Relaxed structures from a DFT study of F on O's site in amorphous InGaZnO4 of low density (5.53 g/cm³)

They can include metastable forms and reference structures, such as a clean host or a free molecule. Learned potentials proposed many of the starting structures, and made any amorphous part.

A periodic cell (1 F, 24 Ga, 24 In, 95 O and 24 Zn atoms, charge +1), relaxed in r2SCAN:
168
Lattice="13.19 0 0 0 13.19 0 0 0 13.19" pbc="T T T"
O 1.678 3.647 0.009
In 8.041 4.747 0.137
Zn 8.377 7.677 0.13
In 11.407 4.71 0.346
Zn 12.924 7.725 0.343
O 11.291 11.723 0.321
O 5.55 0.958 0.409
Ga 3.135 7.197 0.472
O 0.342 0.731 0.568
Ga 5.719 9.41 0.576
Zn 9.403 12.63 0.551
O 9.927 1.292 0.681
O 4.44 3.877 0.675
O 9.659 8.953 0.692
O 4.594 8.047 1.172
O 7.408 3.029 1.256
Zn 11.775 1.276 1.418
O 7.7 6.425 1.566
O 0.627 11.175 1.648
O 9.776 4.662 1.68
Zn 1.408 4.404 1.767
O 2.408 6.186 1.804
O 3.325 12.538 1.829
O 12.751 4.733 2.001
Ga 12.016 11.338 1.966
O 8.748 11.674 2.044
Zn 1.457 12.984 1.999
In 6.437 1.306 2.227
O 0.024 7.85 2.22
O 6.719 9.202 2.227
In 9.191 2.673 2.39
Ga 4.213 3.894 2.485
In 8.973 9.688 2.505
In 5.981 7.112 2.65
O 11.24 2.452 2.96
O 11.55 12.808 2.987
O 2.538 3.588 3.098
Ga 1.461 7.076 3.102
O 11.098 10.153 3.095
O 5.193 5.275 3.191
O 6.077 12.655 3.209
In 9.093 5.837 3.335
O 8.18 1.192 3.382
O 5.384 2.706 3.409
F 9.758 7.875 3.441
Ga 4.277 12.345 3.381
O 0.871 0.827 3.54
Ga 11.962 4.084 3.518
Zn 12 8.527 3.52
Ga 6.1 9.952 3.871
In 8.108 12.42 3.872
Zn 12.229 1.094 4.09
O 8.357 3.924 4.118
O 4.441 10.675 4.11
Ga 6.526 4.4 4.236
O 2.294 8.301 4.211
O 10.924 5.354 4.327
O 7.234 6.328 4.336
O 3.667 0.509 4.447
O 7.812 10.329 4.416
O 0.968 5.905 4.518
Zn 11.108 11.605 4.546
O 5.467 8.328 4.577
Zn 1.641 4.084 4.727
Ga 1.959 0.909 4.945
O 12.991 3.36 4.937
Zn 3.665 9.197 5.204
O 12.535 8.053 5.294
In 4.732 2.072 5.353
O 9.43 12.07 5.508
Zn 12.188 6.118 5.583
Zn 1.319 7.549 5.65
O 5.865 3.735 5.826
Ga 6.57 7.381 5.759
O 11.646 1.11 5.908
O 2.482 2.562 5.874
O 12.146 10.945 5.963
Zn 9.002 3.728 6.11
O 1.655 12.91 6.312
Ga 12.225 2.763 6.538
O 8.002 8.282 6.494
In 8.41 10.432 6.733
O 8.174 5.35 6.856
In 10.007 0.319 6.963
O 4.892 0.826 6.994
O 8.688 1.953 6.959
O 5.47 6.627 6.985
In 11.896 9.068 6.969
O 10.795 3.763 7.101
O 10.791 6.817 7.114
O 3.455 9.558 7.131
O 6.519 11.164 7.18
Zn 6.309 4.908 7.32
O 13.084 5.323 7.332
In 0.018 12.041 7.33
Ga 8.941 6.934 7.397
O 1.315 7.604 7.502
Ga 1.975 2.862 7.679
In 3.184 12.993 7.734
O 10.075 9.601 7.802
O 0.232 2.324 7.921
Ga 11.369 5.266 8.008
O 2.435 4.527 8.163
Ga 2.035 9.142 8.206
O 0.29 10.031 8.164
Zn 5.121 10.242 8.207
Zn 6.833 12.736 8.163
O 8.838 12.31 8.298
Ga 1.327 5.987 8.397
O 11.62 13.038 8.398
Zn 5.142 2.048 8.504
Zn 4.965 7.377 8.697
O 3.082 1.782 8.777
O 5.487 3.916 8.836
In 8.228 2.258 8.954
O 3.984 11.628 9.026
O 1.324 12.683 9.004
O 8.935 7.297 9.21
O 6.577 1.048 9.25
O 3.215 6.731 9.38
O 5.875 8.933 9.356
O 8.233 4.216 9.529
Zn 3.853 4.863 9.501
Ga 10.008 8.892 9.533
In 13.037 0.937 9.564
O 11.225 5.242 9.826
O 11.735 8.137 9.838
O 5.952 6.277 10.088
O 1.942 9.133 10.089
In 10.062 12.489 10.06
O 0.798 6.361 10.201
O 9.451 1.321 10.266
Ga 6.588 4.606 10.253
In 13.007 9.818 10.332
O 11.076 10.662 10.334
In 7.261 7.851 10.549
Zn 9.429 5.331 10.602
In 2.631 11.677 10.595
Ga 2.909 1.837 10.654
Ga 12.214 6.546 10.668
O 1.077 1.961 10.941
Ga 2.28 7.355 10.895
O 8.881 9.301 10.939
O 3.669 3.484 10.977
O 11.733 0.505 11.171
O 3.428 0.304 11.457
O 0.692 11.441 11.462
In 10.347 2.067 11.935
O 6.639 3.955 11.925
O 8.366 6.371 11.89
O 9.014 11.844 11.973
O 3.26 6.136 12.145
Zn 7.523 10.648 12.066
O 9.797 4.069 12.196
In 10.476 10.089 12.334
Zn 12.691 12.617 12.442
Ga 3.261 4.329 12.547
O 12.08 6.358 12.49
O 6.871 8.748 12.506
O 12.551 9.311 12.47
O 3.203 10.866 12.476
Ga 0.605 2.27 12.692
O 1.822 8.154 12.737
Zn 5.822 2.685 12.972
O 12.083 2.821 12.959
In 1.339 10.215 13.14
O 5.94 11.123 13.186
In 4.359 12.517 13.168

A periodic cell (1 F, 24 Ga, 24 In, 95 O and 24 Zn atoms, charge +1), relaxed in HSE06:
168
Lattice="13.19 0 0 0 13.19 0 0 0 13.19" pbc="T T T"
O 1.671 3.648 0.013
In 8.039 4.742 0.136
Zn 8.391 7.673 0.119
Zn 12.913 7.731 0.345
O 11.296 11.71 0.314
O 5.581 0.941 0.409
In 11.402 4.705 0.351
Ga 3.139 7.206 0.472
Zn 9.408 12.615 0.547
O 0.337 0.736 0.565
Ga 5.74 9.394 0.566
O 9.93 1.283 0.68
O 4.421 3.849 0.675
O 9.657 8.972 0.678
O 4.618 8.032 1.157
O 7.415 3.031 1.26
Zn 11.767 1.261 1.428
O 7.706 6.417 1.558
O 0.631 11.173 1.62
O 9.774 4.655 1.681
Zn 1.407 4.432 1.761
O 2.399 6.218 1.808
O 3.341 12.551 1.829
O 12.742 4.726 1.996
Ga 12.026 11.336 1.957
Zn 1.462 12.982 1.996
O 8.754 11.672 2.057
In 6.441 1.312 2.228
O 0.02 7.858 2.223
O 6.733 9.19 2.217
In 9.19 2.672 2.388
Ga 4.214 3.884 2.483
In 8.983 9.696 2.488
In 5.994 7.097 2.635
O 11.234 2.46 2.957
O 11.576 12.812 2.973
O 2.538 3.618 3.096
Ga 1.457 7.096 3.111
O 11.104 10.163 3.095
O 5.217 5.26 3.161
O 6.082 12.675 3.22
In 9.083 5.825 3.324
O 8.188 1.181 3.356
O 5.37 2.688 3.405
F 9.739 7.872 3.413
Ga 4.288 12.346 3.38
Ga 11.955 4.094 3.515
Zn 12.002 8.532 3.524
O 0.884 0.81 3.558
Ga 6.103 9.929 3.854
In 8.099 12.421 3.867
Zn 12.239 1.113 4.084
O 8.35 3.919 4.116
O 4.457 10.671 4.091
Ga 6.527 4.397 4.232
O 2.266 8.315 4.236
O 10.911 5.365 4.306
O 7.231 6.318 4.325
O 7.803 10.333 4.409
O 3.672 0.495 4.457
O 0.951 5.916 4.505
Zn 11.103 11.626 4.533
O 5.467 8.314 4.554
Zn 1.624 4.089 4.719
O 12.976 3.363 4.934
Ga 1.969 0.894 4.958
Zn 3.656 9.213 5.199
In 4.718 2.072 5.345
O 12.504 8.073 5.319
O 9.415 12.066 5.505
Zn 12.108 6.146 5.611
Ga 6.56 7.369 5.744
Zn 1.287 7.518 5.658
O 5.837 3.735 5.805
O 11.634 1.116 5.899
O 2.474 2.557 5.873
O 12.155 11.008 5.966
Zn 8.992 3.717 6.132
O 1.673 12.912 6.336
Ga 12.22 2.758 6.535
O 7.999 8.265 6.469
In 8.399 10.399 6.696
O 8.143 5.333 6.86
In 11.898 9.154 6.944
In 10.02 0.306 6.96
O 4.865 0.852 6.99
O 8.712 1.94 6.991
O 5.465 6.641 6.981
O 10.801 3.759 7.106
O 10.756 6.774 7.119
O 3.455 9.569 7.136
O 6.556 11.15 7.226
Zn 6.269 4.906 7.308
O 13.067 5.347 7.345
In 0.039 12.062 7.348
Ga 8.919 6.914 7.387
O 1.358 7.591 7.506
Ga 1.975 2.859 7.676
O 10.072 9.595 7.778
In 3.194 13.009 7.75
O 0.231 2.329 7.917
Ga 11.362 5.254 8.027
O 2.413 4.526 8.165
Ga 2.039 9.137 8.205
O 0.293 10.038 8.152
Zn 5.118 10.245 8.23
Zn 6.9 12.718 8.204
O 8.883 12.332 8.322
Ga 1.313 5.986 8.405
O 11.643 13.059 8.391
Zn 5.155 2.044 8.506
Zn 4.974 7.368 8.716
O 3.078 1.79 8.785
O 5.48 3.918 8.846
In 8.252 2.234 8.977
O 3.962 11.635 9.035
O 1.325 12.709 9.015
O 6.591 1.049 9.247
O 8.917 7.314 9.185
O 3.226 6.719 9.406
O 5.874 8.932 9.376
O 8.232 4.182 9.544
Zn 3.832 4.845 9.501
Ga 10.008 8.873 9.511
In 13.042 0.955 9.564
O 11.222 5.249 9.84
O 11.729 8.138 9.854
O 5.99 6.276 10.082
O 1.918 9.113 10.081
In 10.091 12.497 10.069
O 0.792 6.361 10.207
O 9.452 1.309 10.303
Ga 6.591 4.599 10.254
In 13.007 9.811 10.326
O 11.094 10.675 10.33
In 7.276 7.85 10.543
Zn 9.43 5.286 10.623
In 2.628 11.718 10.606
Ga 2.9 1.845 10.658
Ga 12.211 6.548 10.68
Ga 2.276 7.351 10.896
O 8.906 9.289 10.928
O 1.074 1.961 10.95
O 3.655 3.485 10.988
O 11.747 0.517 11.163
O 0.694 11.432 11.448
O 3.438 0.322 11.465
O 6.635 3.962 11.931
O 8.379 6.359 11.892
In 10.352 2.06 11.953
O 9.022 11.829 11.968
Zn 7.52 10.65 12.054
O 9.794 4.05 12.217
O 3.244 6.132 12.162
In 10.482 10.087 12.314
Zn 12.694 12.614 12.434
O 12.074 6.35 12.5
O 6.889 8.749 12.493
O 12.557 9.311 12.461
O 3.187 10.903 12.471
Ga 3.251 4.328 12.554
Ga 0.596 2.276 12.697
O 1.841 8.171 12.736
Zn 5.824 2.683 12.979
O 12.079 2.83 12.952
In 1.342 10.218 13.117
O 5.924 11.104 13.172
In 4.369 12.52 13.173

A periodic cell (1 F, 24 Ga, 24 In, 95 O and 24 Zn atoms, charge -1), relaxed in r2SCAN:
168
Lattice="13.19 0 0 0 13.19 0 0 0 13.19" pbc="T T T"
In 8.07 4.67 0.101
O 5.773 0.799 0.204
Zn 8.592 7.597 0.258
O 11.422 11.673 0.33
In 11.421 4.692 0.362
Ga 3.135 7.095 0.387
O 0.356 0.702 0.518
O 4.462 3.606 0.627
Zn 12.224 7.864 0.551
O 10.214 8.603 0.647
Ga 5.765 9.319 0.675
O 9.967 1.159 0.765
Zn 9.537 12.441 0.845
O 4.607 7.912 1.073
O 7.472 2.951 1.218
Zn 11.81 1.273 1.458
O 7.594 6.335 1.487
O 9.749 4.669 1.637
Zn 1.421 4.41 1.748
O 0.813 11.167 1.657
O 3.386 12.784 1.703
O 2.447 6.169 1.794
Zn 1.517 13.057 1.911
O 12.764 4.77 2.031
Ga 12.207 11.37 1.951
In 6.507 1.219 2.089
O 0.063 7.914 2.152
O 9.081 11.14 2.272
Ga 4.247 3.676 2.433
O 6.487 9.088 2.398
In 9.194 2.675 2.458
In 5.878 7.013 2.584
In 9.623 9.095 2.743
O 11.586 12.829 2.911
O 11.256 2.494 2.995
O 2.545 3.462 3.007
Ga 1.45 7.072 3.041
O 6.048 12.576 3.017
O 5.183 5.119 3.09
O 11.568 10.092 3.12
O 8.28 0.948 3.183
In 9.012 6.04 3.182
Ga 4.248 12.37 3.252
O 5.403 2.505 3.356
O 0.89 0.846 3.485
Ga 12.015 4.121 3.566
Zn 13.117 9.136 3.743
In 8.021 12.171 3.756
Ga 5.792 9.843 3.945
O 4.155 10.676 3.903
Zn 12.252 1.072 4.07
O 8.33 3.999 4.053
Ga 6.52 4.422 4.228
O 1.777 8.558 4.167
O 10.757 5.273 4.267
O 1.188 5.859 4.408
O 7.022 6.371 4.357
Zn 10.959 11.556 4.413
O 3.655 0.411 4.468
Zn 1.761 4.059 4.667
O 5.052 8.348 4.782
O 7.247 10.518 4.755
Ga 1.97 0.977 4.897
O 13.08 3.399 4.931
Zn 3.187 9.448 5.127
Zn 11.284 6.715 5.244
F 9.932 9.378 5.214
In 4.802 1.936 5.33
O 12.495 8.126 5.378
O 9.368 12.069 5.454
O 2.577 2.596 5.83
O 5.812 3.679 5.758
Ga 6.265 7.376 5.789
O 12.204 11.1 5.795
O 11.658 1.196 5.862
Zn 0.902 7.05 5.871
Zn 9.107 3.822 6.094
O 1.601 13.111 6.33
Ga 12.276 2.814 6.51
O 7.71 8.188 6.615
In 8.311 10.259 6.559
In 10.04 0.326 6.833
In 11.58 9.338 6.782
O 2.81 10.393 6.843
O 8.841 2.066 6.919
O 8.085 5.284 6.852
O 4.935 0.641 6.952
O 10.955 3.966 7.02
O 5.344 6.516 7.092
O 10.583 6.905 7.064
Zn 6.235 4.802 7.284
O 1.969 7.641 7.342
In 0.066 12.039 7.262
O 0.06 5.793 7.385
Ga 8.729 6.876 7.454
In 3.278 12.538 7.465
Ga 2.056 2.836 7.65
O 6.687 11.054 7.601
O 0.277 2.39 7.896
Ga 11.531 5.485 7.908
O 9.911 9.752 7.912
Ga 1.871 9.328 8.014
O 0.055 9.964 8.083
O 2.457 4.508 8.219
Zn 6.89 12.761 8.268
O 11.689 13.058 8.333
O 8.892 12.742 8.382
Zn 5.073 1.919 8.474
Ga 1.58 6.145 8.451
O 3.094 1.704 8.719
O 5.488 3.822 8.817
Zn 5.048 7.278 8.819
In 8.355 2.111 8.934
Zn 5.487 10.331 8.861
O 1.377 12.546 8.939
O 4.137 11.633 9.12
O 8.864 7.289 9.237
O 6.574 1.11 9.266
In 13.141 0.905 9.481
O 8.335 4.1 9.506
O 3.286 6.662 9.493
Ga 9.927 8.868 9.54
Zn 3.881 4.76 9.568
O 11.294 5.344 9.732
O 5.758 8.784 9.781
O 11.638 8.184 9.917
O 1.956 9.276 9.91
O 6.084 6.162 10.107
In 10.155 12.565 10.055
Ga 6.668 4.463 10.173
O 0.818 6.58 10.176
In 12.978 9.83 10.274
O 11.084 10.753 10.375
O 9.297 1.24 10.515
Ga 2.935 1.761 10.579
Zn 9.525 5.227 10.579
In 2.626 11.615 10.551
Ga 12.235 6.608 10.699
In 7.325 7.729 10.765
O 1.105 1.941 10.901
Ga 2.328 7.483 10.864
O 3.733 3.365 10.987
O 8.879 9.298 10.99
O 11.793 0.557 11.105
O 3.421 0.252 11.421
O 0.689 11.42 11.429
O 6.672 3.913 11.887
O 8.527 6.325 11.935
In 10.346 1.985 12.055
O 3.278 5.978 12.138
O 9.853 4.004 12.174
Zn 7.58 10.606 12.219
O 9.075 11.753 12.223
In 10.523 10.089 12.328
O 12.635 9.273 12.424
Zn 12.711 12.614 12.372
O 12.038 6.352 12.505
O 3.191 10.871 12.454
Ga 3.291 4.207 12.553
O 2.099 8.227 12.559
Ga 0.61 2.24 12.652
O 7.087 8.679 12.745
Zn 5.878 2.553 12.821
O 12.101 2.784 13.032
In 1.342 10.137 13.097
In 4.403 12.473 13.078
O 1.665 3.614 13.185
O 5.917 10.998 13.178

A periodic cell (1 F, 24 Ga, 24 In, 95 O and 24 Zn atoms, charge -1), relaxed in HSE06:
168
Lattice="13.19 0 0 0 13.19 0 0 0 13.19" pbc="T T T"
O 5.864 10.973 0.04
In 8.082 4.648 0.092
O 5.774 0.788 0.207
Zn 8.612 7.596 0.232
In 11.423 4.681 0.349
O 11.427 11.673 0.327
Ga 3.125 7.099 0.387
O 0.352 0.712 0.507
Zn 12.221 7.876 0.546
O 4.454 3.614 0.622
O 10.216 8.621 0.644
O 9.97 1.158 0.747
Ga 5.758 9.292 0.703
Zn 9.547 12.431 0.88
O 4.631 7.86 1.055
O 7.473 2.947 1.226
Zn 11.803 1.275 1.447
O 7.624 6.317 1.474
O 9.757 4.654 1.621
O 0.819 11.171 1.622
Zn 1.424 4.428 1.738
O 3.389 12.786 1.703
O 2.426 6.197 1.795
Ga 12.222 11.374 1.938
Zn 1.517 13.065 1.903
O 12.758 4.745 2.013
In 6.512 1.205 2.082
O 0.023 7.881 2.178
O 9.099 11.131 2.333
Ga 4.259 3.654 2.43
O 6.45 9.044 2.433
In 9.185 2.672 2.456
In 5.911 6.965 2.537
In 9.657 9.09 2.737
O 11.612 12.837 2.896
O 11.24 2.502 2.988
O 2.554 3.492 2.997
O 6.051 12.58 3.025
O 5.223 5.086 3.066
Ga 1.438 7.078 3.056
O 11.583 10.107 3.117
O 8.285 0.933 3.155
In 9.037 6.035 3.151
Ga 4.254 12.362 3.245
O 5.358 2.438 3.328
O 0.903 0.847 3.493
Ga 12.003 4.13 3.552
Zn 13.103 9.119 3.75
In 8.003 12.166 3.771
O 4.151 10.668 3.88
O 8.337 4.023 4.042
Ga 5.779 9.827 3.974
Zn 12.262 1.094 4.055
O 10.776 5.317 4.233
O 1.765 8.568 4.164
Ga 6.543 4.468 4.254
O 1.198 5.87 4.422
O 6.989 6.396 4.358
Zn 10.951 11.574 4.389
O 3.653 0.381 4.477
Zn 1.756 4.06 4.654
O 7.217 10.537 4.786
Ga 1.98 0.962 4.902
O 13.069 3.41 4.915
O 5.024 8.402 4.885
Zn 3.181 9.45 5.131
F 9.927 9.38 5.223
In 4.794 1.923 5.304
Zn 11.231 6.759 5.255
O 12.476 8.149 5.414
O 9.36 12.081 5.439
O 5.8 3.664 5.727
O 11.655 1.214 5.846
O 2.576 2.589 5.821
Ga 6.24 7.382 5.809
O 12.172 11.159 5.82
Zn 0.871 7.043 5.89
Zn 9.111 3.818 6.116
O 1.612 13.102 6.334
Ga 12.287 2.82 6.499
O 7.708 8.17 6.611
In 8.302 10.231 6.562
In 10.044 0.339 6.789
O 8.053 5.262 6.84
In 11.584 9.4 6.781
O 4.9 0.652 6.935
O 8.85 2.061 6.934
O 2.785 10.399 6.851
O 10.966 3.958 7.02
O 5.349 6.509 7.118
O 10.547 6.859 7.071
Zn 6.199 4.779 7.274
In 0.083 12.056 7.268
O 0.051 5.795 7.403
Ga 8.703 6.846 7.449
O 1.941 7.648 7.358
In 3.29 12.519 7.446
Ga 2.075 2.844 7.639
O 6.728 11.033 7.651
O 0.295 2.403 7.878
Ga 11.526 5.476 7.913
O 9.911 9.72 7.915
Ga 1.851 9.334 8.023
O 0.045 10 8.088
O 2.453 4.519 8.205
Zn 6.979 12.738 8.297
O 8.959 12.723 8.347
O 11.728 13.106 8.314
Zn 5.09 1.896 8.469
Ga 1.573 6.149 8.46
O 3.107 1.738 8.729
O 5.49 3.812 8.828
In 8.373 2.123 8.941
Zn 5.048 7.261 8.855
Zn 5.483 10.332 8.882
O 1.387 12.582 8.938
O 4.114 11.618 9.11
O 6.612 1.104 9.24
O 8.835 7.261 9.229
In 13.178 0.943 9.468
O 8.325 4.096 9.503
O 3.274 6.662 9.507
Ga 9.914 8.807 9.526
Zn 3.868 4.75 9.561
O 11.289 5.354 9.734
O 5.781 8.777 9.785
O 11.639 8.19 9.923
O 1.918 9.261 9.91
In 10.263 12.604 9.963
O 6.08 6.154 10.149
Ga 6.664 4.459 10.181
O 0.811 6.568 10.188
In 12.966 9.838 10.28
O 11.106 10.804 10.406
O 9.349 1.227 10.478
In 2.619 11.664 10.546
Ga 2.947 1.781 10.581
Zn 9.523 5.206 10.582
Ga 12.232 6.611 10.703
In 7.327 7.725 10.776
O 1.122 1.956 10.902
Ga 2.309 7.489 10.866
O 3.738 3.378 10.998
O 8.919 9.253 10.995
O 11.833 0.589 11.082
O 3.447 0.273 11.411
O 0.691 11.427 11.409
O 6.709 3.873 11.88
O 8.52 6.308 11.936
In 10.35 1.971 12.047
O 3.242 5.979 12.148
O 9.853 3.982 12.17
In 10.504 10.103 12.318
Zn 7.541 10.611 12.295
O 9.04 11.701 12.315
O 12.643 9.283 12.419
O 3.175 10.91 12.426
Zn 12.703 12.614 12.358
O 12.019 6.349 12.505
Ga 0.604 2.244 12.645
Ga 3.278 4.213 12.555
O 2.123 8.252 12.558
Zn 5.863 2.555 12.837
O 7.086 8.685 12.757
O 12.096 2.787 13.008
In 1.345 10.155 13.064
In 4.393 12.479 13.084
O 1.665 3.606 13.187

A periodic cell (24 Ga, 24 In, 96 O and 24 Zn atoms), relaxed in r2SCAN:
168
Lattice="13.19 0 0 0 13.19 0 0 0 13.19" pbc="T T T"
O 5.934 11.023 0.006
In 8.067 4.665 0.1
Zn 8.551 7.585 0.248
O 5.724 0.814 0.289
In 11.422 4.686 0.343
O 11.36 11.693 0.318
Ga 3.185 7.168 0.444
O 0.377 0.724 0.534
O 4.426 3.631 0.635
Zn 12.2 7.851 0.565
O 9.968 1.218 0.681
O 10.108 8.664 0.695
Ga 5.836 9.341 0.705
Zn 9.482 12.541 0.697
O 7.433 2.961 1.237
O 4.65 7.984 1.177
Zn 11.817 1.32 1.416
O 7.633 6.357 1.542
O 9.741 4.618 1.609
O 0.73 11.174 1.671
Zn 1.393 4.499 1.758
O 2.429 6.246 1.818
O 3.381 12.667 1.79
Zn 1.514 13.033 1.942
O 12.722 4.809 2.043
Ga 12.126 11.402 1.953
O 8.931 11.316 2.112
In 6.482 1.237 2.157
O 13.184 7.931 2.176
In 9.214 2.628 2.395
Ga 4.206 3.715 2.44
O 6.718 9.133 2.365
In 9.428 9.385 2.595
In 5.913 7.036 2.695
O 11.575 12.878 2.92
O 11.273 2.512 2.956
O 2.502 3.494 2.994
O 5.178 5.122 3.095
Ga 1.435 7.153 3.071
O 8.297 0.956 3.169
In 8.934 5.791 3.232
O 11.426 10.165 3.158
O 6.07 12.613 3.152
Ga 4.279 12.332 3.336
O 5.37 2.543 3.402
O 0.9 0.829 3.506
Ga 11.981 4.156 3.591
O 9.638 7.715 3.711
Zn 13.004 9.162 3.735
In 8.066 12.223 3.798
Ga 5.958 9.808 3.959
O 4.313 10.639 4.03
Zn 12.271 1.157 4.055
O 8.288 3.828 4.056
O 1.736 8.714 4.072
Ga 6.468 4.302 4.221
O 10.692 5.181 4.38
O 1.216 5.899 4.409
O 7.093 6.194 4.393
O 3.651 0.384 4.524
Zn 11.109 11.691 4.485
O 5.301 8.192 4.573
Zn 1.738 4.07 4.665
O 7.508 10.411 4.702
Ga 1.96 0.96 4.928
O 13.066 3.385 4.931
Zn 10.933 6.975 4.994
Zn 3.025 9.628 5.096
O 12.44 8.111 5.336
In 4.771 1.93 5.383
O 9.445 12.03 5.454
O 2.558 2.585 5.844
O 5.809 3.648 5.815
Ga 6.43 7.322 5.763
O 11.662 1.156 5.863
Zn 0.714 6.912 5.929
O 12.217 10.987 5.854
Zn 9.158 3.821 6.02
O 1.59 13.068 6.344
Ga 12.273 2.785 6.52
O 7.832 8.238 6.567
In 8.286 10.398 6.719
In 10.031 0.316 6.877
O 8.822 2.032 6.895
O 8.159 5.284 6.867
In 11.749 9.199 6.933
O 2.837 10.393 6.887
O 4.939 0.645 7.009
O 10.626 6.924 7.01
O 10.935 3.895 7.067
O 5.459 6.554 7.091
Zn 6.298 4.81 7.291
O 1.854 7.636 7.337
In 0.049 12.033 7.293
O 0.069 5.708 7.419
Ga 8.788 6.899 7.454
O 6.508 11.13 7.469
In 3.262 12.573 7.52
Ga 2.051 2.841 7.67
Ga 11.506 5.467 7.848
O 9.961 9.67 7.817
O 0.279 2.363 7.903
Ga 1.92 9.301 8.057
O 0.117 9.982 8.141
O 2.471 4.513 8.215
Zn 6.861 12.817 8.192
O 8.861 12.412 8.262
O 11.658 13.048 8.341
Zn 5.083 1.948 8.518
Ga 1.583 6.141 8.476
O 3.102 1.713 8.744
O 5.51 3.853 8.836
Zn 5.065 7.294 8.807
Zn 5.427 10.373 8.833
In 8.33 2.282 8.882
O 1.351 12.566 8.976
O 6.639 1.148 9.237
O 8.898 7.313 9.239
O 4.106 11.668 9.175
In 13.112 0.913 9.504
O 8.3 4.214 9.522
O 3.292 6.687 9.482
Ga 9.976 8.895 9.532
Zn 3.889 4.78 9.554
O 11.286 5.356 9.692
O 5.84 8.825 9.685
O 11.698 8.169 9.829
O 1.979 9.253 9.951
In 10.112 12.515 10.005
Ga 6.637 4.52 10.224
O 6.037 6.21 10.17
O 0.843 6.544 10.221
O 9.437 1.296 10.276
In 13.005 9.81 10.314
O 11.073 10.693 10.311
Ga 2.927 1.788 10.605
Zn 9.543 5.28 10.581
In 2.603 11.655 10.606
Ga 12.243 6.593 10.67
In 7.341 7.753 10.739
O 1.093 1.95 10.916
Ga 2.353 7.461 10.912
O 3.702 3.412 10.993
O 8.913 9.293 10.987
O 11.776 0.506 11.115
O 3.407 0.289 11.477
O 0.671 11.404 11.473
In 10.369 2.003 11.942
O 6.674 3.886 11.903
O 8.501 6.323 11.94
O 9.848 4.004 12.143
O 9.059 11.806 12.079
O 3.322 6.054 12.177
Zn 7.561 10.643 12.175
In 10.506 10.101 12.308
O 12.577 9.271 12.444
Zn 12.717 12.631 12.408
O 11.959 6.38 12.482
O 3.166 10.895 12.498
Ga 3.275 4.267 12.557
O 2.095 8.247 12.605
Ga 0.635 2.273 12.671
O 7.087 8.709 12.7
Zn 5.854 2.57 12.888
O 12.105 2.788 12.991
In 1.323 10.134 13.143
In 4.387 12.473 13.132
O 1.633 3.701 13.182
